Relaxed point defects in Ag2CuSbTe4 (I-42m)

Each is one defect in a periodic cell, named by the atoms that it adds and removes. Nearby atoms may have rearranged, and its site needn't be the most stable one. Unless it was free, the lattice is the bulk crystal's, which may come from another functional.

One interstitial Cl atom (Ag16ClCu8Sb8Te32), relaxed in r2SCAN+rVV10 with the lattice free:
65
Lattice="-12.6217 0.0153 0.0015 0.0141 -12.3678 0.0392 -0.0014 -0.039 12.7047" pbc="T T T"
Sb -3.11 -9.238 0.056
Cu -6.28 -6.114 0.174
Te -1.572 -1.237 1.384
Te -11.195 -4.756 1.529
Te -7.832 -1.374 1.548
Te -11.192 -10.884 1.553
Te -4.842 -10.929 1.558
Te -7.818 -7.606 1.582
Te -4.679 -4.759 1.606
Te -1.443 -7.535 1.671
Ag -0.005 -2.895 2.846
Ag -6.208 -2.999 2.999
Ag -6.353 -9.304 3.139
Ag -9.419 -6.024 3.146
Ag -9.606 -0.026 3.17
Ag -3.164 -12.287 3.259
Ag -12.556 -9.18 3.264
Ag -3.044 -6.142 3.46
Cl -2.102 -3.779 4.299
Te -10.602 -7.913 4.727
Te -7.878 -4.429 4.693
Te -7.959 -10.81 4.777
Te -1.669 -10.632 4.836
Te -4.729 -7.828 4.795
Te -11.049 -1.729 4.75
Te -4.661 -1.611 4.799
Cu -9.4 -3.065 6.181
Cu -3.396 -9.443 6.299
Te -1.472 -6.147 6.312
Cu -3.142 -3.079 6.287
Sb -6.39 -0.09 6.324
Sb -0.048 -0.046 6.324
Cu -9.299 -9.391 6.379
Sb -6.388 -6.184 6.385
Sb -11.6 -6.969 7.18
Te -4.609 -4.519 7.832
Te -4.684 -10.891 7.919
Te -10.877 -10.791 7.876
Te -1.661 -1.779 7.887
Te -8.065 -1.698 7.869
Te -7.974 -7.919 8.008
Te -10.595 -4.444 7.951
Te -2.249 -8.065 8.138
Ag -12.544 -9.08 9.234
Ag -12.582 -3.284 9.437
Ag -6.278 -3.057 9.447
Ag -3.019 -0.028 9.527
Ag -6.289 -9.427 9.567
Ag -9.534 -0.09 9.555
Ag -9.262 -6.142 9.717
Ag -3.494 -6.145 9.751
Te -1.354 -10.775 11.025
Te -11.157 -7.571 11.136
Te -1.502 -4.847 11.09
Te -11.244 -1.516 11.121
Te -4.847 -1.384 11.093
Te -7.833 -11.007 11.188
Te -5.008 -7.741 11.325
Te -7.606 -4.675 11.271
Cu -0.009 -12.285 12.595
Sb -3.168 -3.086 12.622
Cu -6.316 -12.397 12.729
Sb -9.502 -9.278 12.699
Cu -0.061 -6.237 12.697
Sb -9.487 -3.102 12.69
